Relaxed structures from a DFT study of the step Si2H6(g) → SiH3* + SiH3* (at an adatom and the nearest rest atom (bare Si and bare Si)) on clean Si(111)-2×2 with adatoms

They can include metastable forms, forms that only their symmetry keeps from distorting, and reference structures, such as a clean host or a free molecule. Many lattices were held, and may come from another functional. Learned potentials proposed many of the starting structures, and made any amorphous part.

A slab (18 H and 101 Si atoms), relaxed in r2SCAN+rVV10 with the first 36 atoms held:
119
Lattice="13.3149 0 0 6.6575 11.5311 0 0 0 26" pbc="T T F"
H 0 0 4.75
H 6.657 0 4.75
H 3.329 1.922 4.75
H 9.986 1.922 4.75
H 6.658 3.844 4.75
H 13.315 3.844 4.75
H 3.329 5.766 4.75
H 9.986 5.766 4.75
H 6.657 7.687 4.75
H 13.315 7.687 4.75
H 9.986 9.609 4.75
H 16.644 9.609 4.75
Si 0 0 6.24
Si 6.657 0 6.24
Si 3.329 1.922 6.24
Si 9.986 1.922 6.24
Si 6.658 3.844 6.24
Si 13.315 3.844 6.24
Si 3.329 5.766 6.24
Si 9.986 5.766 6.24
Si 6.657 7.687 6.24
Si 13.315 7.687 6.24
Si 9.986 9.609 6.24
Si 16.644 9.609 6.24
Si 2.219 0 7.025
Si 8.877 0 7.025
Si 5.548 1.922 7.025
Si 12.205 1.922 7.025
Si 2.219 3.844 7.025
Si 8.877 3.844 7.025
Si 5.548 5.766 7.025
Si 12.205 5.766 7.025
Si 8.877 7.687 7.025
Si 15.534 7.687 7.025
Si 5.548 9.609 7.025
Si 12.205 9.609 7.025
Si 5.544 1.922 9.333
Si 12.208 5.77 9.334
Si 5.55 9.605 9.335
Si 2.213 0.005 9.388
Si 12.208 1.922 9.385
Si 8.876 3.85 9.385
Si 15.528 3.838 9.388
Si 5.556 5.768 9.388
Si 8.875 7.684 9.389
Si 15.532 7.692 9.389
Si 12.213 9.607 9.388
Si 15.534 11.525 9.385
Si 4.45 0.019 10.14
Si 7.734 1.922 10.128
Si 4.45 3.825 10.139
Si 11.115 3.875 10.139
Si 4.45 7.709 10.15
Si 11.109 7.666 10.149
Si 17.772 11.5 10.139
Si 14.419 1.922 10.204
Si 7.77 5.766 10.204
Si 14.4 5.766 10.15
Si 7.742 9.609 10.15
Si 14.427 9.609 10.205
Si 4.48 0.057 12.495
Si 7.711 1.923 12.466
Si 4.481 3.788 12.494
Si 11.131 3.905 12.48
Si 14.343 5.758 12.508
Si 11.131 7.614 12.506
Si 17.788 7.762 12.507
Si 7.686 9.618 12.508
Si 17.788 11.47 12.48
Si 14.404 1.923 12.578
Si 7.777 5.777 12.579
Si 14.435 9.599 12.579
Si 9.992 1.922 12.903
Si 16.642 5.77 12.927
Si 9.984 9.604 12.928
Si 13.308 0.01 13.421
Si 3.311 1.922 13.357
Si 13.308 3.834 13.421
Si 6.678 3.852 13.372
Si 9.981 5.755 13.419
Si 6.66 7.682 13.409
Si 13.318 7.693 13.408
Si 16.639 9.621 13.42
Si 13.335 11.524 13.373
Si 9.988 1.924 15.139
Si 16.631 5.779 15.205
Si 9.973 9.603 15.205
Si 3.343 1.924 15.749
Si 6.687 0.024 15.768
Si 6.685 3.823 15.767
Si 13.202 3.939 15.828
Si 10.122 5.738 15.826
Si 13.241 7.553 15.815
Si 6.585 7.824 15.816
Si 16.778 9.641 15.827
Si 19.858 11.438 15.829
Si 15.551 3.966 16.334
Si 5.428 5.783 16.333
Si 15.589 7.613 16.322
Si 8.932 7.765 16.322
Si 12.085 9.593 16.333
Si 8.892 11.412 16.335
Si 9.011 0.178 16.39
Si 11.993 1.923 16.385
Si 9.01 3.67 16.388
Si 5.549 1.923 16.516
Si 12.2 5.762 16.924
Si 18.857 9.614 16.925
Si 16.636 5.775 17.614
Si 9.979 9.601 17.614
Si 9.991 1.925 17.828
Si 5.563 1.926 18.861
H 6.271 0.721 19.367
H 4.173 1.922 19.389
H 6.262 3.139 19.363
Si 10.054 1.924 20.174
H 10.76 0.705 20.643
H 10.785 3.128 20.644
H 8.681 1.938 20.739

A slab (18 H and 101 Si atoms), relaxed in rev-vdW-DF2 with the first 36 atoms held:
119
Lattice="13.3149 0 0 6.6575 11.5311 0 0 0 26" pbc="T T F"
H 0 0 4.75
H 6.657 0 4.75
H 3.329 1.922 4.75
H 9.986 1.922 4.75
H 6.658 3.844 4.75
H 13.315 3.844 4.75
H 3.329 5.766 4.75
H 9.986 5.766 4.75
H 6.657 7.687 4.75
H 13.315 7.687 4.75
H 9.986 9.609 4.75
H 16.644 9.609 4.75
Si 0 0 6.24
Si 6.657 0 6.24
Si 3.329 1.922 6.24
Si 9.986 1.922 6.24
Si 6.658 3.844 6.24
Si 13.315 3.844 6.24
Si 3.329 5.766 6.24
Si 9.986 5.766 6.24
Si 6.657 7.687 6.24
Si 13.315 7.687 6.24
Si 9.986 9.609 6.24
Si 16.644 9.609 6.24
Si 2.219 0 7.025
Si 8.877 0 7.025
Si 5.548 1.922 7.025
Si 12.205 1.922 7.025
Si 2.219 3.844 7.025
Si 8.877 3.844 7.025
Si 5.548 5.766 7.025
Si 12.205 5.766 7.025
Si 8.877 7.687 7.025
Si 15.534 7.687 7.025
Si 5.548 9.609 7.025
Si 12.205 9.609 7.025
Si 5.542 1.922 9.339
Si 12.209 5.771 9.341
Si 5.551 9.604 9.341
Si 2.213 0.006 9.398
Si 12.207 1.922 9.394
Si 15.528 3.838 9.398
Si 8.877 3.85 9.394
Si 5.556 5.769 9.398
Si 8.875 7.684 9.398
Si 15.532 7.692 9.398
Si 12.214 9.607 9.398
Si 15.534 11.525 9.395
Si 7.732 1.922 10.143
Si 4.45 0.019 10.158
Si 14.418 1.922 10.224
Si 4.45 3.825 10.157
Si 11.116 3.877 10.154
Si 7.77 5.767 10.225
Si 14.4 5.766 10.169
Si 4.451 7.709 10.169
Si 11.109 7.666 10.168
Si 7.742 9.609 10.169
Si 14.428 9.608 10.225
Si 17.773 11.497 10.155
Si 4.483 0.06 12.522
Si 7.705 1.923 12.489
Si 4.483 3.785 12.521
Si 11.134 3.911 12.503
Si 14.337 5.757 12.536
Si 11.133 7.609 12.535
Si 17.789 7.768 12.535
Si 7.68 9.619 12.536
Si 17.791 11.464 12.503
Si 14.4 1.923 12.608
Si 7.778 5.779 12.609
Si 14.436 9.598 12.61
Si 9.993 1.922 12.916
Si 16.641 5.772 12.947
Si 9.984 9.604 12.949
Si 3.308 1.923 13.393
Si 6.68 3.853 13.41
Si 13.336 11.524 13.411
Si 13.306 0.011 13.464
Si 13.306 3.835 13.465
Si 9.982 5.754 13.462
Si 6.659 7.683 13.452
Si 13.318 7.693 13.452
Si 16.64 9.623 13.464
Si 9.988 1.925 15.162
Si 16.63 5.782 15.242
Si 9.971 9.603 15.244
Si 6.69 0.022 15.813
Si 3.34 1.926 15.79
Si 6.689 3.825 15.812
Si 13.193 3.948 15.88
Si 10.133 5.737 15.877
Si 13.234 7.543 15.865
Si 6.579 7.835 15.865
Si 16.79 9.644 15.879
Si 19.849 11.431 15.879
Si 9.016 0.181 16.437
Si 11.991 1.923 16.431
Si 9.015 3.668 16.436
Si 15.546 3.967 16.381
Si 5.429 5.786 16.38
Si 15.586 7.619 16.366
Si 8.93 7.761 16.368
Si 12.086 9.591 16.38
Si 8.887 11.414 16.383
Si 5.549 1.923 16.564
Si 12.2 5.762 17.026
Si 18.858 9.614 17.026
Si 16.634 5.779 17.693
Si 9.977 9.601 17.694
Si 9.994 1.925 17.898
Si 5.547 1.925 18.92
H 6.256 0.71 19.435
H 4.14 1.921 19.438
H 6.247 3.147 19.433
Si 10.057 1.926 20.255
H 10.77 0.699 20.729
H 10.791 3.141 20.727
H 8.672 1.938 20.822

A slab (18 H and 101 Si atoms), relaxed in PBEsol with the first 36 atoms held:
119
Lattice="13.3149 0 0 6.6575 11.5311 0 0 0 26" pbc="T T F"
H 0 0 4.75
H 6.657 0 4.75
H 3.329 1.922 4.75
H 9.986 1.922 4.75
H 6.658 3.844 4.75
H 13.315 3.844 4.75
H 3.329 5.766 4.75
H 9.986 5.766 4.75
H 6.657 7.687 4.75
H 13.315 7.687 4.75
H 9.986 9.609 4.75
H 16.644 9.609 4.75
Si 0 0 6.24
Si 6.657 0 6.24
Si 3.329 1.922 6.24
Si 9.986 1.922 6.24
Si 6.658 3.844 6.24
Si 13.315 3.844 6.24
Si 3.329 5.766 6.24
Si 9.986 5.766 6.24
Si 6.657 7.687 6.24
Si 13.315 7.687 6.24
Si 9.986 9.609 6.24
Si 16.644 9.609 6.24
Si 2.219 0 7.025
Si 8.877 0 7.025
Si 5.548 1.922 7.025
Si 12.205 1.922 7.025
Si 2.219 3.844 7.025
Si 8.877 3.844 7.025
Si 5.548 5.766 7.025
Si 12.205 5.766 7.025
Si 8.877 7.687 7.025
Si 15.534 7.687 7.025
Si 5.548 9.609 7.025
Si 12.205 9.609 7.025
Si 5.543 1.922 9.33
Si 12.209 5.77 9.331
Si 5.551 9.604 9.332
Si 2.213 0.005 9.389
Si 12.207 1.922 9.386
Si 8.877 3.85 9.386
Si 15.528 3.838 9.389
Si 5.556 5.769 9.388
Si 8.875 7.684 9.389
Si 15.532 7.692 9.389
Si 12.214 9.607 9.388
Si 15.535 11.525 9.386
Si 4.451 0.019 10.14
Si 7.732 1.922 10.126
Si 4.451 3.824 10.139
Si 11.116 3.877 10.137
Si 11.109 7.665 10.15
Si 17.774 11.497 10.137
Si 14.419 1.922 10.205
Si 7.77 5.766 10.205
Si 14.4 5.765 10.151
Si 4.451 7.709 10.15
Si 7.741 9.609 10.151
Si 14.428 9.609 10.206
Si 4.485 0.063 12.496
Si 7.702 1.923 12.464
Si 4.486 3.782 12.495
Si 11.137 3.914 12.478
Si 14.335 5.757 12.51
Si 11.136 7.605 12.508
Si 17.791 7.771 12.509
Si 7.677 9.618 12.51
Si 17.794 11.461 12.478
Si 14.402 1.923 12.579
Si 7.778 5.778 12.58
Si 14.435 9.599 12.58
Si 9.994 1.922 12.857
Si 16.641 5.771 12.891
Si 9.984 9.603 12.89
Si 13.309 0.013 13.43
Si 3.308 1.923 13.362
Si 13.309 3.832 13.43
Si 6.68 3.854 13.38
Si 9.979 5.754 13.428
Si 6.661 7.68 13.417
Si 13.32 7.696 13.417
Si 16.636 9.622 13.43
Si 13.337 11.523 13.381
Si 9.989 1.925 15.1
Si 16.63 5.782 15.177
Si 9.972 9.601 15.175
Si 6.691 0.021 15.772
Si 3.34 1.925 15.75
Si 6.689 3.826 15.772
Si 13.194 3.947 15.831
Si 10.133 5.738 15.828
Si 13.237 7.544 15.817
Si 6.581 7.833 15.817
Si 16.79 9.642 15.831
Si 19.85 11.43 15.831
Si 15.548 3.973 16.319
Si 5.424 5.788 16.318
Si 15.589 7.614 16.305
Si 8.934 7.765 16.304
Si 12.081 9.589 16.317
Si 8.889 11.406 16.318
Si 9.021 0.184 16.375
Si 11.988 1.923 16.368
Si 9.02 3.665 16.373
Si 5.549 1.923 16.518
Si 12.201 5.763 16.957
Si 18.858 9.613 16.958
Si 16.633 5.779 17.608
Si 9.976 9.598 17.606
Si 9.996 1.925 17.82
Si 5.554 1.927 18.864
H 6.267 0.712 19.381
H 4.148 1.922 19.39
H 6.256 3.151 19.376
Si 10.043 1.927 20.17
H 10.753 0.698 20.655
H 8.648 1.938 20.723
H 10.773 3.144 20.654
